Relaxed structures from a DFT study of interstitial H in amorphous In-Ga-Zn oxide (In:Ga:Zn = 2:2:1)

They can include metastable forms and reference structures, such as a clean host or a free molecule. Learned potentials proposed many of the starting structures, and made any amorphous part.

A periodic cell (Ga28HIn28O98Zn14, charge -1), relaxed in r2SCAN:
169
Lattice="12.9176 0 0 0 12.9176 0 0 0 12.9176" pbc="T T T"
O 7.641 7.917 0.078
O 4.875 0.771 0.156
Ga 1.404 6.741 0.236
Ga 8.548 11.572 0.239
In 4.45 6.168 0.332
O 0.833 11.283 0.296
Ga 9.124 3.443 0.445
H 5.717 3.949 0.357
In 1.054 0.413 0.649
In 9.088 6.53 0.72
O 1.976 8.456 0.698
Ga 11.759 10.981 0.889
O 10.573 2.322 1.01
O 5.43 4.513 1.12
O 12.58 6.214 1.114
O 9.889 10.652 1.093
O 7.626 12.885 1.116
O 11.825 12.877 1.085
O 2.582 5.618 1.185
Ga 3.714 9.383 1.231
O 0.573 2.356 1.255
In 12.122 3.957 1.258
O 4.725 11.119 1.414
O 7.674 2.761 1.508
O 10.101 4.822 1.461
O 4.893 7.889 1.463
Ga 6.684 8.049 1.669
Zn 4.086 0.136 1.833
In 2.436 3.498 1.775
O 10.183 7.666 2.24
O 7.456 6.451 2.295
O 2.244 0.187 2.391
Zn 1.146 9.161 2.366
Zn 9.307 9.367 2.381
O 12.391 10.135 2.446
O 7.345 9.443 2.629
In 6.809 4.313 2.731
Ga 11.805 6.94 2.719
In 11.464 1.195 2.816
O 2.9 9.757 2.835
In 7.569 1.064 2.91
O 0.79 4.441 2.883
In 6.1 11.149 2.966
O 5.491 0.439 3.127
O 11.325 3.192 3.408
Zn 10.07 4.615 3.408
O 9.556 0.689 3.467
O 0.377 7.711 3.604
O 3.127 2.565 3.69
O 5.074 4.479 3.845
Ga 1.993 1.142 3.934
O 9.916 10.429 3.936
In 1.659 6.026 4.007
O 11.5 5.761 4.141
Zn 8.079 6.775 4.132
O 3.41 7.135 4.083
Ga 11.832 10.613 4.098
Zn 5.019 2.082 4.168
O 8.361 4.78 4.181
O 0.23 1.716 4.298
O 6.958 2.521 4.283
O 7.532 11.932 4.29
Ga 12.803 3.641 4.461
Ga 9.369 12.144 4.488
O 11.878 12.413 4.47
Ga 4.79 6.061 4.606
In 3.515 9.216 4.726
O 5.129 10.528 4.733
O 6.236 7.19 4.804
O 1.472 4.244 5.304
O 9.322 7.388 5.382
O 1.631 9.789 5.439
O 1.887 0.314 5.623
O 11.713 9.627 5.637
In 9.48 9.355 5.731
Ga 12.897 0.386 5.816
Zn 3.256 3.549 5.763
In 8.129 3.455 5.803
Zn 10.604 5.911 5.937
O 4.399 1.902 6.042
In 0.224 8.172 5.977
In 6.431 11.385 6.098
O 1.55 6.627 6.166
O 11.933 4.105 6.292
O 4.171 5.422 6.295
O 9.536 11.741 6.264
Ga 6.217 7.973 6.442
O 9.545 2.064 6.489
O 6.919 0.428 6.648
O 7.414 9.392 6.612
O 4.426 8.496 6.721
O 9.207 4.886 6.992
O 6.428 3.599 7.139
Ga 1.396 10.588 7.091
O 12.263 1.447 7.232
O 11.777 6.946 7.203
O 0.009 11.822 7.194
In 3.115 0.677 7.293
Ga 5.876 1.837 7.27
Ga 10.998 2.869 7.318
In 0.822 4.801 7.303
Zn 11.119 11.124 7.377
In 8.909 0.364 7.623
O 2.49 3.373 7.619
Ga 5.44 5.064 7.607
O 6.659 6.522 7.592
In 3.128 7.076 7.578
O 2.838 11.498 7.717
O 10.058 9.523 7.785
O 1.144 8.906 7.902
O 5.716 11.119 8.038
Ga 8.278 5.753 8.31
Ga 10.685 7.853 8.33
O 4.773 1.097 8.562
In 8.07 9.46 8.708
O 9.009 7.338 8.83
In 4.076 10.28 8.823
O 10.658 12.466 8.817
O 7.673 1.517 8.891
O 1.723 6.129 8.852
O 8.124 11.568 8.868
O 4.46 5.809 8.957
In 12.588 0.333 9.051
O 1.866 1.012 9.059
O 10.498 3.161 9.104
O 0.322 3.677 9.192
Ga 2.007 2.879 9.303
In 6.331 12.75 9.275
O 3.807 8.391 9.535
O 7.688 4.621 9.662
In 0.692 7.749 9.685
Zn 8.659 2.856 9.849
O 11.64 8.336 9.81
Zn 5.464 7.213 9.964
O 6.611 8.785 10.062
Zn 9.506 11.667 10.187
Zn 2.994 5.425 10.293
O 0.747 11.862 10.27
Ga 11.882 3.279 10.361
O 3.934 11.719 10.433
Ga 2.397 12.731 10.46
O 2.958 3.552 10.688
O 12.099 1.47 10.817
O 1.572 9.293 10.784
O 9.14 9.645 10.752
Ga 6.874 4.716 11.35
Ga 3.152 8.588 11.331
Ga 10.684 8.803 11.332
O 6.621 12.775 11.255
O 5.746 6.133 11.543
O 0.535 6.644 11.498
Ga 7.53 9.092 11.632
Ga 0.569 10.567 11.57
O 3.116 6.788 11.708
O 8.866 2.272 11.798
O 5.901 3.162 11.819
O 2.309 0.858 11.945
O 9.66 12.332 11.901
O 11.642 4.127 11.959
Zn 11.75 6.036 12.041
O 10.3 7.225 12.087
O 11.797 10.031 12.118
In 10.709 1.089 12.312
O 4.203 9.646 12.325
In 5.2 11.605 12.276
In 3.738 2.477 12.377
In 6.926 1.455 12.565
O 8.251 4.889 12.554
O 7.098 10.552 12.62

A periodic cell (Ga28HIn28O98Zn14, charge -1), relaxed in HSE06:
169
Lattice="12.9176 0 0 0 12.9176 0 0 0 12.9176" pbc="T T T"
O 4.866 0.764 0.137
O 7.668 7.942 0.087
Ga 1.404 6.748 0.243
Ga 8.559 11.601 0.232
In 4.449 6.172 0.316
O 0.802 11.327 0.276
Ga 9.117 3.447 0.448
H 5.713 3.963 0.367
In 1.049 0.443 0.667
In 9.1 6.535 0.714
O 1.984 8.458 0.708
Ga 11.767 11.005 0.894
O 10.572 2.327 1.004
O 7.662 0.038 1.064
O 5.447 4.547 1.113
O 2.587 5.608 1.138
O 12.59 6.206 1.117
O 9.894 10.695 1.108
O 11.828 12.905 1.107
O 0.593 2.397 1.221
In 12.12 3.951 1.245
Ga 3.724 9.375 1.241
O 10.113 4.824 1.448
O 4.907 7.883 1.441
O 4.742 11.112 1.429
O 7.682 2.798 1.534
Ga 6.695 8.049 1.665
Zn 4.099 0.137 1.826
In 2.431 3.514 1.765
O 10.194 7.676 2.224
O 7.475 6.457 2.288
O 2.252 0.208 2.387
Zn 1.151 9.157 2.385
Zn 9.305 9.379 2.366
O 12.403 10.163 2.452
O 7.331 9.453 2.618
In 6.825 4.34 2.714
Ga 11.8 6.928 2.713
In 11.419 1.18 2.836
In 7.555 1.087 2.876
O 0.798 4.454 2.889
O 2.921 9.723 2.854
In 6.061 11.127 3.017
O 5.508 0.441 3.117
O 11.327 3.171 3.402
Zn 10.069 4.596 3.387
O 9.515 0.653 3.462
O 0.367 7.7 3.606
O 3.114 2.583 3.684
O 5.117 4.457 3.845
Ga 1.992 1.154 3.932
O 9.9 10.421 3.946
In 1.632 6.03 4.037
Zn 5.018 2.112 4.142
O 11.487 5.746 4.126
Zn 8.073 6.754 4.142
O 3.404 7.091 4.091
Ga 11.811 10.633 4.091
O 8.364 4.758 4.177
O 0.232 1.722 4.296
O 6.97 2.482 4.314
O 7.49 11.881 4.337
Ga 12.802 3.641 4.449
Ga 9.311 12.119 4.49
O 11.88 12.43 4.459
Ga 4.793 6.03 4.606
In 3.515 9.172 4.742
O 6.233 7.164 4.802
O 5.105 10.508 4.775
O 1.45 4.262 5.311
O 9.325 7.396 5.367
O 1.655 9.754 5.471
O 1.884 0.333 5.624
O 11.717 9.634 5.621
In 9.492 9.345 5.739
Ga 12.896 0.397 5.811
In 8.126 3.443 5.802
Zn 3.22 3.532 5.77
Zn 10.597 5.91 5.927
O 4.356 1.871 6.014
In 0.217 8.184 6.011
In 6.418 11.341 6.14
O 1.545 6.64 6.188
O 11.937 4.103 6.296
O 4.192 5.381 6.292
O 9.545 11.741 6.259
Ga 6.225 7.938 6.443
O 9.542 2.065 6.495
O 7.412 9.361 6.631
O 6.909 0.385 6.706
O 4.428 8.423 6.698
O 9.195 4.874 6.98
O 6.423 3.553 7.147
Ga 1.381 10.589 7.096
O 12.254 1.449 7.234
Ga 5.828 1.808 7.193
O 11.766 6.943 7.186
O 0.013 11.839 7.174
In 3.11 0.632 7.297
Ga 10.993 2.876 7.314
In 0.808 4.811 7.311
Zn 11.13 11.113 7.366
In 8.937 0.352 7.617
O 2.487 3.432 7.629
Ga 5.456 5.034 7.612
O 6.674 6.481 7.572
In 3.163 7.008 7.56
O 2.834 11.479 7.717
O 10.068 9.506 7.779
O 1.014 8.958 7.924
O 5.7 11.106 8.07
Ga 8.287 5.737 8.311
Ga 10.695 7.843 8.334
O 4.781 1.072 8.526
In 8.086 9.436 8.715
O 1.726 6.162 8.85
O 9.018 7.323 8.814
O 10.671 12.448 8.805
O 7.778 1.458 8.943
O 4.47 5.813 8.942
In 4.059 10.324 8.885
O 8.136 11.531 8.851
In 12.573 0.343 9.042
O 1.872 1.026 9.049
O 10.518 3.197 9.096
O 0.338 3.692 9.201
In 6.38 12.764 9.232
Ga 2.018 2.891 9.296
O 3.805 8.427 9.546
O 7.694 4.616 9.667
In 0.705 7.773 9.693
O 11.639 8.288 9.824
Zn 8.69 2.864 9.851
Zn 5.446 7.228 9.986
O 6.642 8.767 10.072
Zn 9.513 11.659 10.176
Zn 2.991 5.433 10.293
O 0.728 11.888 10.264
Ga 11.893 3.288 10.357
O 3.873 11.725 10.475
Ga 2.366 12.764 10.48
O 2.977 3.553 10.678
O 12.066 1.476 10.798
O 1.563 9.315 10.798
O 9.159 9.636 10.753
O 6.569 12.777 11.219
Ga 3.142 8.611 11.344
Ga 10.695 8.795 11.338
Ga 6.883 4.717 11.357
O 5.752 6.127 11.542
O 0.557 6.665 11.501
Ga 7.548 9.108 11.637
Ga 0.55 10.593 11.561
O 3.142 6.812 11.691
O 8.86 2.282 11.81
O 5.908 3.167 11.834
O 9.67 12.347 11.885
O 2.276 0.893 11.953
O 11.664 4.131 11.952
Zn 11.775 6.038 12.04
O 10.321 7.224 12.102
O 11.792 10.038 12.12
In 10.699 1.104 12.31
O 4.194 9.667 12.339
In 5.196 11.61 12.28
In 3.727 2.483 12.389
In 6.917 1.45 12.511
O 8.261 4.899 12.553
O 7.116 10.583 12.598

A periodic cell (Ga28In28O98Zn14), relaxed in r2SCAN:
168
Lattice="12.9176 0 0 0 12.9176 0 0 0 12.9176" pbc="T T T"
O 7.583 7.839 0.037
O 4.946 0.785 0.139
Ga 1.355 6.801 0.341
O 0.851 11.42 0.285
Ga 8.586 11.574 0.254
Ga 9.169 3.468 0.459
In 1.099 0.557 0.569
O 3.929 3.765 0.616
In 4.34 5.861 0.643
In 9.102 6.546 0.722
O 1.977 8.537 0.683
O 0.87 2.609 0.839
Ga 11.813 11.067 0.927
O 7.688 0.011 1.103
O 10.69 2.386 1.09
In 12.193 4.003 1.088
O 12.529 6.274 1.122
O 9.942 10.708 1.141
O 11.89 0.062 1.164
Ga 3.756 9.356 1.283
O 7.685 2.791 1.512
O 10.136 4.827 1.474
O 4.861 7.798 1.479
O 4.742 11.123 1.454
O 2.367 5.802 1.643
Ga 6.655 7.99 1.636
Zn 4.133 0.158 1.788
In 2.369 3.608 1.961
O 2.305 0.419 2.317
O 7.518 6.426 2.263
O 10.155 7.684 2.264
Zn 1.161 9.207 2.414
Zn 9.293 9.396 2.382
O 12.434 10.21 2.481
O 7.325 9.39 2.605
In 6.91 4.313 2.723
Ga 11.754 6.932 2.749
O 5.024 5.106 2.772
In 7.51 1.086 2.896
O 0.497 4.309 2.856
O 2.924 9.764 2.87
In 11.363 1.204 2.95
In 6.072 11.062 3.042
O 5.5 0.376 3.148
Zn 10.081 4.556 3.398
O 9.442 0.617 3.465
O 0.338 7.722 3.619
O 3.2 2.635 3.769
O 11.019 3.008 3.921
In 1.622 6.034 3.875
Ga 2.013 1.197 3.951
O 9.907 10.417 3.962
Zn 8.118 6.809 4.104
O 3.34 7.187 4.123
Ga 11.816 10.64 4.13
O 0.258 1.743 4.245
O 6.808 2.639 4.227
O 8.355 4.795 4.211
O 11.474 5.732 4.158
Zn 5.013 1.81 4.347
Ga 4.813 6.144 4.28
O 7.465 11.848 4.375
Ga 12.661 3.669 4.529
Ga 9.281 12.1 4.522
O 11.858 12.446 4.502
O 6.242 7.237 4.7
In 3.49 9.202 4.788
O 5.072 10.534 4.808
O 1.405 4.342 5.195
O 9.344 7.386 5.383
O 1.609 9.8 5.471
O 1.905 0.332 5.617
Zn 3.184 3.546 5.723
O 11.726 9.639 5.665
Ga 12.909 0.402 5.82
In 8.12 3.465 5.822
O 4.463 5.092 5.801
In 9.486 9.347 5.767
Zn 10.596 5.91 5.97
In 0.238 8.162 5.967
O 4.41 1.863 6.163
O 1.615 6.656 6.238
In 6.392 11.318 6.197
O 9.536 11.738 6.29
O 11.937 4.154 6.382
Ga 6.211 7.926 6.392
O 9.49 2.054 6.532
O 7.404 9.354 6.621
O 6.864 0.38 6.707
O 4.435 8.444 6.736
O 9.234 4.859 7.024
Ga 1.407 10.586 7.132
O 12.249 1.46 7.216
O 6.47 3.579 7.211
O 11.797 6.976 7.22
O 0.032 11.831 7.22
In 3.177 0.568 7.306
Ga 10.964 2.88 7.318
In 0.81 4.917 7.305
Ga 5.928 1.833 7.447
Ga 5.395 5.077 7.398
Zn 11.123 11.138 7.397
O 6.692 6.452 7.459
In 8.886 0.349 7.648
O 2.472 3.558 7.56
In 3.031 7.264 7.739
O 10.052 9.538 7.811
O 2.881 11.436 7.775
O 1.263 8.893 7.96
O 5.707 10.99 8.155
Ga 8.261 5.74 8.308
Ga 10.683 7.87 8.349
O 4.765 1.049 8.669
In 8.039 9.426 8.725
O 4.436 5.85 8.779
O 8.999 7.34 8.803
O 10.663 12.484 8.837
O 7.618 1.508 8.916
O 8.13 11.547 8.874
O 1.888 1.048 8.998
O 1.699 6.17 8.976
In 4.046 10.223 9.008
In 12.588 0.369 9.054
O 10.489 3.092 9.121
Ga 2.01 2.928 9.205
O 0.316 3.687 9.184
In 6.322 12.67 9.32
O 7.755 4.667 9.732
O 3.784 8.311 9.716
In 0.681 7.807 9.768
O 11.633 8.392 9.826
Zn 8.635 2.865 9.851
Zn 5.424 7.12 10.092
O 6.615 8.682 10.102
Zn 9.506 11.677 10.204
Ga 11.884 3.274 10.348
Zn 3.047 5.466 10.345
O 0.789 11.915 10.271
Ga 2.435 12.788 10.431
O 3.036 3.566 10.549
O 3.953 11.737 10.5
O 1.628 9.347 10.833
O 9.134 9.672 10.776
O 12.148 1.485 10.868
O 6.695 12.679 11.285
Ga 6.853 4.665 11.382
Ga 10.7 8.876 11.364
O 6.07 2.981 11.535
O 5.55 5.919 11.646
O 0.5 6.759 11.584
Ga 3.082 8.493 11.563
Ga 0.608 10.63 11.587
Ga 7.537 9.077 11.652
O 8.967 2.288 11.848
O 2.436 0.954 11.889
O 11.584 4.196 11.904
O 9.698 12.354 11.92
In 4.041 2.416 11.979
Zn 11.715 6.106 12.001
O 3.043 6.665 11.958
O 10.269 7.289 12.087
O 11.838 10.086 12.152
In 5.242 11.566 12.323
In 10.761 1.1 12.375
O 4.242 9.612 12.374
In 7.029 1.412 12.526
O 8.17 4.879 12.654
O 7.142 10.515 12.696
